Relaxed surfaces of Ba2Pd12As7 (P-3)

Miller indices refer to the conventional cell with roughly a = 10.3 Å, c = 4.3 Å. A slab's termination, or an adsorbate's site, needn't be the most stable one. Unless it was free, the lattice is the bulk crystal's, which may come from another functional.

A (0001) slab (21 As, 6 Ba and 36 Pd atoms), relaxed in r2SCAN:
63
Lattice="10.1551 0 0 -5.0775 8.7946 0 0 0 26.6315" pbc="T T F"
As 0 0 7.121
Ba 5.078 2.932 7.781
As 0.881 3.355 8.081
As -2.613 6.354 8.081
As 1.732 7.88 8.081
Pd -1.606 3.906 8.302
Pd 2.498 5.45 8.302
Pd -0.891 8.232 8.302
Pd 8.374 0.907 8.437
Pd 1.676 1.089 8.437
Pd 5.183 6.798 8.437
Pd 6.077 0.531 10.119
Pd 2.499 3.266 10.119
Pd 6.657 4.998 10.119
Ba 0 5.863 10.097
As 3.591 0.936 10.161
As 7.549 2.641 10.161
As 4.093 5.217 10.161
Pd -0.155 2.308 10.289
Pd 3.156 7.506 10.289
Pd -3.001 7.774 10.289
Pd 8.169 0.985 12.238
Pd 1.846 1.228 12.238
As 0.931 3.521 12.241
As -2.493 6.228 12.241
Pd 5.218 6.582 12.238
As 1.562 7.84 12.241
Ba 5.078 2.932 12.286
Pd -1.717 3.81 12.276
Pd 2.636 5.402 12.276
Pd -0.919 8.376 12.276
As 0 0 13.316
Ba 0 5.863 14.345
Pd 5.997 0.418 14.355
As 3.515 0.955 14.39
Pd -0.14 2.213 14.394
As 7.571 2.567 14.39
Pd 2.441 3.392 14.355
Pd 6.795 4.984 14.355
As 4.147 5.273 14.39
Pd 3.231 7.567 14.394
Pd -3.091 7.81 14.394
Pd 8.078 1.02 16.342
Pd 1.922 1.288 16.342
Pd 5.232 6.486 16.342
Ba 5.078 2.932 16.534
As 0.984 3.578 16.471
Pd -1.579 3.797 16.512
Pd 2.579 5.529 16.512
As -2.471 6.153 16.471
As 1.487 7.858 16.471
Pd -1 8.264 16.512
Pd -0.105 1.996 18.195
Pd 3.401 7.705 18.195
Pd -3.296 7.887 18.195
Pd 5.969 0.562 18.329
Pd 2.58 3.344 18.329
Pd 6.684 4.888 18.329
As 3.346 0.914 18.551
As 7.69 2.44 18.551
As 4.196 5.44 18.551
Ba 0 5.863 18.85
As 0 0 19.511

A (10-10) slab (14 As, 4 Ba and 24 Pd atoms), relaxed in r2SCAN with the first 19 atoms held:
42
Lattice="4.2367 0 0 0 10.1551 0 0 0 32.4084" pbc="T T F"
Pd 3.179 7.539 12.417
As 1.039 6.054 12.606
Pd 1.058 3.428 12.885
Pd 3.179 1.65 14.09
As 3.197 9.179 14.37
Pd 1.058 7.694 14.559
Ba 3.161 5.078 14.954
As 1.039 2.556 15.282
Pd 1.179 0.121 15.714
Pd 3.058 8.335 16.695
Pd 3.058 1.941 16.904
As 1.039 6.623 16.973
Pd 1.058 4.112 17.417
As 0 0 17.885
Pd 3.179 6.044 18.354
As 3.197 3.532 18.797
Pd 1.179 8.214 18.866
Pd 1.179 1.82 19.076
Pd 3.058 10.034 20.056
As 1.06 1.616 8.149
Pd 3.188 3.768 8.448
As 1.073 5.107 8.499
Pd 3.195 6.472 8.658
Pd 1.062 9.399 8.922
Pd 3.18 1.074 9.405
As 3.182 8.588 9.918
Pd 1.065 3.103 10.116
Pd 1.077 6.902 10.329
Pd 3.173 4.959 11.318
As 3.18 2.537 11.631
Ba 1.067 0.017 12.038
As 3.209 7.613 20.482
Ba 1.081 5.103 20.807
Pd 3.189 2.482 21.188
As 1.039 0.913 21.387
Pd 1.07 8.539 21.676
Pd 3.192 6.879 23.009
Pd 1.077 2.697 23.08
As 3.196 4.066 23.323
Ba 3.174 0.153 23.886
Pd 1.077 5.294 23.973
As 1.074 7.76 24.018
